Relaxed structures from a DFT study of these cases:
- rutile TiO2 with 1 Dy for Ti and 1 interstitial H in 8 formula units; lowest arrangement found, stress-free
- anatase TiO2 with 1 Dy for Ti and 1 interstitial H in 8 formula units; lowest arrangement found, stress-free

They can include metastable forms, forms that only their symmetry keeps from distorting, and reference structures, such as a clean host or a free molecule. Many lattices were held, and may come from another functional. Learned potentials proposed many of the starting structures, and made any amorphous part.

A crystal, started in the rutile structure (1 Dy, 1 H, 16 O and 7 Ti atoms), loosely relaxed in PBEsol with the lattice free:
25
Lattice="4.8662 4.7172 0.0224 4.6512 -4.5048 -0.014 -4.7639 -0.1298 -6.0476" pbc="T T T"
H 2.163 0.411 -5.974
Ti 0.015 4.423 -5.993
O 0.894 -1.009 -4.854
O -0.897 0.954 -4.756
Ti 2.198 -2.392 -4.671
O 3.9 1.013 -4.519
Ti 2.525 2.481 -4.458
O 0.974 3.665 -4.484
O 1.462 -3.142 -3.079
Dy 0.145 -0.039 -3.05
O 3.196 -1.282 -3.032
Ti 4.577 0.016 -3.041
O 1.66 1.496 -3.036
O 3.292 3.296 -3.035
Ti 2.354 -2.322 -1.62
O 5.607 -0.812 -1.602
O 3.902 1.038 -1.591
Ti 2.341 2.383 -1.55
O 3.764 -3.55 -1.342
O 0.931 -1.062 -1.247
Ti 4.542 0.025 -0.077
O 1.577 1.4 -0.088
O 3.219 -1.291 -0.013
O 7.964 -1.125 -0.034
O 6.37 1.36 0.001

A crystal, started in the rutile structure (1 Dy, 1 H, 16 O and 7 Ti atoms), relaxed in PBEsol with the lattice free:
25
Lattice="4.914 4.7871 0.0196 4.6255 -4.5021 -0.0077 -4.7777 -0.1603 -6.0373" pbc="T T T"
Ti 0.028 -4.512 -5.976
H 2.172 0.428 -5.986
O 1.59 1.234 -5.985
O 0.825 -1.06 -4.807
O -0.969 0.899 -4.737
Ti 2.392 -2.171 -4.592
O 3.907 1.044 -4.471
Ti 2.413 2.389 -4.376
O 1.007 3.717 -4.446
O 1.361 -3.209 -2.999
O 3.075 -1.367 -3.032
Dy 0.06 -0.074 -3.014
Ti 4.927 0.335 -2.986
O 1.601 1.48 -3.003
O 3.279 3.276 -2.99
O 5.582 -0.798 -1.566
O 3.871 1.038 -1.555
Ti 2.342 -2.244 -1.53
Ti 2.436 2.433 -1.49
O 3.706 -3.569 -1.289
O 0.88 -1.061 -1.21
Ti 4.5 -0.046 -0.055
O 1.534 1.389 -0.055
O 3.171 -1.321 0
O 7.892 -1.138 -0.032

A crystal, started in the rutile structure (1 Dy, 1 H, 16 O and 7 Ti atoms), relaxed in r2SCAN+rVV10 with the lattice free:
25
Lattice="4.8787 4.7572 0.0167 4.6242 -4.5067 -0.0078 -4.7575 -0.1412 -6.0588" pbc="T T T"
O -1.592 -1.467 -6.055
Ti 0.027 -4.53 -6.001
H 2.149 0.44 -6.005
O 1.566 1.226 -6.012
O 0.833 -1.059 -4.822
O -0.963 0.905 -4.751
Ti 2.394 -2.171 -4.616
O 3.886 1.029 -4.492
O 0.984 3.698 -4.469
Ti 2.415 2.389 -4.397
O 1.367 -3.211 -3.012
O 3.085 -1.36 -3.044
Dy 0.068 -0.072 -3.025
Ti 4.889 0.3 -3.001
O 1.599 1.473 -3.014
O 3.253 3.266 -3.001
O 5.564 -0.819 -1.569
O 3.855 1.023 -1.559
Ti 2.348 -2.249 -1.544
Ti 2.405 2.408 -1.496
O 3.702 -3.57 -1.298
O 0.882 -1.066 -1.221
Ti 4.497 -0.043 -0.052
O 1.522 1.375 -0.056
O 7.888 -1.159 -0.029

A crystal, started in the rutile structure (1 Dy, 1 H, 16 O and 7 Ti atoms), relaxed in LDA with the lattice free:
25
Lattice="4.8205 4.6634 0.0146 4.6035 -4.4534 -0.0092 -4.7157 -0.1204 -5.9943" pbc="T T T"
O -1.588 -1.422 -5.988
O 1.577 1.157 -5.965
Ti 0.021 -4.48 -5.935
H 2.166 0.345 -5.95
O 0.823 -1.069 -4.803
O -0.919 0.923 -4.671
Ti 2.392 -2.15 -4.558
O 3.848 1.019 -4.451
Ti 2.391 2.362 -4.368
O 0.934 3.62 -4.413
O 1.363 -3.149 -2.994
O 3.038 -1.286 -3.008
Dy 0.126 -0.136 -2.99
Ti 4.813 0.27 -2.975
O 1.587 1.438 -2.976
O 3.192 3.238 -2.977
O 5.498 -0.833 -1.56
Ti 2.348 -2.244 -1.528
O 3.829 1.031 -1.541
Ti 2.347 2.36 -1.482
O 3.715 -3.516 -1.316
O 0.865 -1.092 -1.172
Ti 4.471 -0.026 -0.051
O 7.815 -1.11 -0.026
O 1.526 1.334 -0.046
